Relaxed surfaces of Ba4Bi2O9 (P63/mmc)

Miller indices refer to the conventional cell with roughly a = 6.3 Å, c = 17.0 Å. A slab's termination, or an adsorbate's site, needn't be the most stable one. Unless it was free, the lattice is the bulk crystal's, which may come from another functional.

A (11-24) slab (40 Ba, 20 Bi and 90 O atoms), relaxed in r2SCAN with the first 46 atoms held:
150
Lattice="10.6471 0 0 0 21.2273 0 0 0 28.1537" pbc="T T F"
Bi 8.873 3.001 12.462
Bi 1.775 13.614 12.462
O 8.054 0.926 12.727
Ba 1.775 3.387 12.737
O 8.901 8.598 12.668
O 2.593 11.539 12.727
Ba 8.873 14.001 12.737
O 1.746 19.211 12.668
O 2.731 0.787 12.921
Ba 3.549 8.939 12.911
O 7.916 11.401 12.921
Ba 7.098 19.553 12.911
O 7.069 3.729 12.98
O 3.578 14.343 12.98
Bi 7.098 9.326 13.186
Bi 3.549 19.94 13.186
O 0.873 7.722 13.901
O 6.196 7.693 13.942
O 4.451 18.307 13.942
O 9.774 18.336 13.901
Ba 5.324 5.273 14.077
Ba 0 10.58 14.077
O 5.462 10.58 14.077
Ba 5.324 15.887 14.077
Ba 0 21.194 14.077
O 5.186 21.194 14.077
O 4.451 2.853 14.212
O 6.196 13.467 14.212
O 9.774 2.824 14.253
O 0.873 13.438 14.253
Bi 3.549 1.221 14.968
Bi 7.098 11.834 14.968
Ba 7.098 1.607 15.243
O 3.578 6.818 15.174
O 7.916 9.759 15.232
Ba 3.549 12.221 15.243
O 7.069 17.431 15.174
O 2.731 20.373 15.232
Ba 8.873 7.159 15.417
O 2.593 9.621 15.427
Ba 1.775 17.773 15.417
O 8.054 20.234 15.427
O 1.746 1.949 15.485
O 8.901 12.562 15.485
Bi 1.775 7.546 15.691
Bi 8.873 18.159 15.691
Bi 3.472 2.297 8.023
Bi 7.175 12.911 8.023
O 4.846 0.632 8.127
Ba 7.025 1.784 8.141
O 5.801 11.246 8.127
Ba 3.622 12.398 8.141
O 2.516 4.472 8.246
O 8.131 15.086 8.246
O 9.656 1.007 8.766
O 0.991 11.621 8.766
O 5.05 3.462 8.95
O 5.597 14.076 8.95
Ba 5.423 8.926 9.11
Ba 5.224 19.54 9.11
O 9.172 6.068 9.197
O 1.475 16.681 9.197
Ba 0.052 3.874 9.36
Ba 10.595 14.488 9.36
O 8.505 7.292 9.738
O 2.142 17.906 9.738
O 4.728 6.587 9.772
O 5.919 17.201 9.772
O 2.647 2.063 9.908
Bi 3.581 4.929 9.922
O 8 12.677 9.908
Bi 7.066 15.543 9.922
O 3.604 10.479 10.055
O 7.043 21.092 10.055
O 7.992 2.654 10.458
Ba 7.088 5.343 10.526
Ba 8.995 10.395 10.471
O 2.655 13.268 10.458
Ba 3.559 15.957 10.526
Ba 1.652 21.008 10.471
Bi 8.889 0.579 10.593
Bi 1.759 11.192 10.593
O 1.793 5.266 10.885
O 8.854 15.88 10.885
O 0.857 9.538 11.317
O 9.79 20.151 11.317
Ba 10.613 7.083 11.398
O 6.227 9.567 11.354
Ba 0.034 17.696 11.398
O 4.42 20.181 11.354
O 10.481 1.785 11.544
O 0.166 12.398 11.544
Ba 5.261 1.804 11.613
Ba 5.387 12.418 11.613
O 4.357 4.297 11.698
O 6.29 14.91 11.698
O 9.795 4.666 11.792
O 0.852 15.28 11.792
O 0.852 5.881 16.362
O 9.795 16.494 16.362
O 6.29 6.25 16.456
Ba 5.387 8.742 16.541
O 4.357 16.863 16.456
Ba 5.261 19.356 16.541
O 0.166 8.762 16.609
O 10.481 19.376 16.609
O 4.42 0.979 16.799
O 9.79 1.009 16.836
Ba 0.034 3.464 16.756
O 0.857 11.622 16.836
O 6.227 11.593 16.799
Ba 10.613 14.077 16.756
O 8.854 5.28 17.269
O 1.793 15.894 17.269
Ba 3.559 5.203 17.627
Bi 1.759 9.968 17.56
Ba 7.088 15.817 17.627
Bi 8.889 20.581 17.56
Ba 1.652 0.152 17.683
O 2.655 7.893 17.696
Ba 8.995 10.765 17.683
O 7.992 18.506 17.696
O 7.043 0.068 18.099
O 3.604 10.681 18.099
Bi 7.066 5.617 18.231
O 8 8.484 18.246
Bi 3.581 16.231 18.231
O 2.647 19.097 18.246
O 2.142 3.254 18.415
O 5.919 3.959 18.382
O 8.505 13.868 18.415
O 4.728 14.573 18.382
Ba 10.595 6.672 18.793
Ba 0.052 17.286 18.793
Ba 5.224 1.621 19.044
O 1.475 4.479 18.957
Ba 5.423 12.234 19.044
O 9.172 15.093 18.957
O 5.597 7.084 19.203
O 5.05 17.698 19.203
O 0.991 9.539 19.388
O 9.656 20.153 19.388
O 8.131 6.074 19.908
O 2.516 16.688 19.908
Ba 3.622 8.762 20.012
O 5.801 9.914 20.026
Ba 7.025 19.376 20.012
O 4.846 20.528 20.026
Bi 7.175 8.249 20.13
Bi 3.472 18.863 20.13

A (10-14) slab (32 Ba, 16 Bi and 72 O atoms), relaxed in r2SCAN with the first 45 atoms held:
120
Lattice="6.1471 0 0 0 27.4389 0 0 0 29.2294" pbc="T T F"
O 0 5.297 12.193
Ba 0 12.209 12.303
Ba 3.074 5.539 12.537
O 3.074 12.495 12.61
O 3.074 8.292 12.893
Bi 3.074 19.557 12.905
Ba 3.074 1.325 12.98
Ba 0 8.185 12.98
Ba 3.074 15.045 12.98
Ba 0 21.904 12.98
Bi 3.074 10.532 13.054
O 3.074 21.797 13.067
O 3.074 17.594 13.349
Ba 3.074 24.551 13.422
Ba 0 17.881 13.656
O 0 24.793 13.766
O 1.562 3.197 13.899
O 4.585 3.197 13.899
Bi 0 4.46 14.024
O 1.512 10.396 14.316
O 4.635 10.396 14.316
O 1.656 19.892 14.615
O 4.491 19.892 14.615
O 1.417 6.066 14.702
O 4.73 6.066 14.702
O 1.562 15.562 15
O 4.585 15.562 15
Bi 3.074 21.497 15.293
O 1.512 22.761 15.417
O 4.635 22.761 15.417
O 3.074 1.165 15.551
Ba 3.074 8.077 15.661
Ba 0 1.407 15.894
O 0 8.364 15.968
O 0 4.161 16.25
Ba 3.074 4.054 16.337
Ba 0 10.913 16.337
Bi 0 15.426 16.262
Ba 3.074 17.773 16.337
Ba 0 24.633 16.337
Bi 0 6.401 16.412
O 0 17.666 16.424
O 0 13.463 16.706
Ba 0 20.419 16.78
Ba 3.074 13.749 17.013
O 3.999 4.293 8
O 4.463 14.225 8.268
Ba 3.373 16.422 8.369
O 4.464 23.594 8.487
O 1.766 23.8 8.459
O 2.875 9.774 8.861
O 3.455 0.992 9.112
Bi 3.066 2.973 9.125
O 1.843 14.599 9.066
O 5.802 16.638 9.168
O 1.081 3.131 9.341
Ba 0.01 9.641 9.32
Bi 0.05 23.71 9.462
Ba 3.131 25.8 9.49
Bi 5.919 14.585 9.636
Ba 5.874 5.335 9.674
Ba 3.042 12.291 9.73
O 0.137 12.492 9.774
Ba 0.054 19.287 9.825
O 6.048 25.918 9.771
O 0.334 21.722 10.041
Ba 3.082 22.196 10.201
Ba 5.9 1.136 10.266
O 2.514 15.048 10.295
O 1.413 7.432 10.403
O 4.671 7.535 10.359
Bi 3.013 8.664 10.576
O 3.91 3.411 10.913
O 4.441 10.246 11.331
O 4.369 19.683 11.34
O 4.885 23.872 11.317
O 1.534 24.249 11.325
O 1.61 10.192 11.408
O 5.582 14.719 11.625
O 1.323 19.46 11.839
Bi 6.089 25.629 11.934
O 4.288 26.641 12.053
O 1.109 27.311 12.117
O 2.109 25.98 16.9
O 3.22 20.475 17.063
O 5.043 26.812 17.17
Bi 3.176 0.236 17.314
O 1.746 6.522 17.496
O 3.975 10.957 17.714
O 1.408 15.709 17.921
O 1.549 1.596 17.991
O 4.331 2.034 17.988
O 4.708 15.675 17.969
O 4.911 6.468 18.059
O 1.114 11.317 18.786
Bi 6.089 17.2 18.8
O 0.792 21.936 18.869
O 1.553 18.392 19.003
O 4.436 18.325 19.105
Ba 2.817 24.687 19.057
Ba 6.086 3.669 19.166
O 2.696 4.142 19.221
Ba 6.05 9.265 19.548
Bi 3.06 11.162 19.51
Ba 5.994 13.474 19.541
Ba 2.928 20.5 19.52
O 3.164 27.329 19.454
Ba 2.98 6.558 19.574
O 3.044 13.314 19.582
Ba 6.022 0.033 19.732
O 0.269 24.814 19.663
Bi 2.963 2.138 19.784
O 2.557 9.167 19.971
Ba 2.942 16.175 20.026
O 4.121 22.727 19.973
O 0.115 16.039 20.475
Bi 6.094 22.932 20.467
O 4.799 11.148 20.59
O 1.255 2.038 20.807
O 4.669 2.24 20.812

A (10-12) slab (24 Ba, 12 Bi and 54 O atoms), relaxed in r2SCAN with the first 36 atoms held:
90
Lattice="6.1471 0 0 0 20.3177 0 0 0 29.4022" pbc="T T F"
O 3.074 3.881 12.222
O 3.074 11.126 12.317
Ba 3.074 0.895 12.434
Ba 0 11.054 12.434
O 0 0.823 12.552
O 0 8.068 12.647
Ba 3.074 8.41 12.891
O 1.512 13.582 12.965
O 4.635 13.582 12.965
Bi 0 18.972 13.139
O 0 17.267 14.207
Ba 3.074 17.639 14.402
O 1.562 2.509 14.452
O 4.585 2.509 14.452
O 1.417 19.854 14.642
O 4.73 19.854 14.642
Ba 3.074 4.579 14.701
Bi 0 7.884 14.651
Ba 0 14.738 14.701
Bi 0 1.275 14.752
O 1.417 9.623 14.76
O 4.73 9.623 14.76
O 1.562 6.65 14.95
O 4.585 6.65 14.95
Ba 3.074 11.838 15
O 0 12.21 15.195
Bi 0 10.504 16.263
O 1.512 15.894 16.437
O 4.635 15.894 16.437
Ba 3.074 0.749 16.511
O 0 1.091 16.756
O 0 8.336 16.851
Ba 3.074 8.264 16.968
Ba 0 18.423 16.968
O 3.074 18.351 17.086
O 3.074 5.278 17.181
O 3.074 10.859 8.051
O 3.074 4.018 8.159
Ba 0 4.001 8.451
Bi 3.074 1.535 8.572
Ba 0 11.172 8.663
O 0.728 17.153 9.304
O 5.419 17.153 9.304
O 3.074 20.102 9.62
O 1.614 2.363 9.878
O 4.533 2.363 9.878
Ba 0 19.628 9.898
Bi 3.074 10.783 10.046
Ba 3.074 17.528 10.06
Bi 3.074 4.241 10.211
O 1.345 5.314 10.259
O 4.802 5.314 10.259
Ba 0 7.509 10.256
O 1.614 12.467 10.283
O 4.533 12.467 10.283
O 1.477 9.541 10.365
O 4.67 9.541 10.365
Ba 0 14.958 10.69
O 3.074 15.188 10.878
Bi 3.074 13.35 11.711
O 1.594 18.71 11.93
O 4.553 18.71 11.93
Ba 0 3.488 12.053
Ba 0 5.67 17.349
O 1.594 10.766 17.473
O 4.553 10.766 17.473
Bi 3.074 16.126 17.691
O 3.074 14.289 18.524
Ba 0 14.518 18.712
O 1.477 19.936 19.037
O 4.67 19.936 19.037
Ba 0 1.65 19.146
O 1.345 3.844 19.144
O 4.802 3.844 19.144
O 1.614 17.01 19.119
O 4.533 17.01 19.119
Bi 3.074 4.918 19.192
Ba 3.074 11.949 19.342
Bi 3.074 18.694 19.356
O 1.614 6.796 19.524
O 4.533 6.796 19.524
Ba 0 9.849 19.504
O 3.074 9.375 19.782
O 0.728 12.323 20.098
O 5.419 12.323 20.098
Ba 0 18.304 20.739
Bi 3.074 7.624 20.83
Ba 0 5.158 20.951
O 3.074 5.141 21.243
O 3.074 18.618 21.351
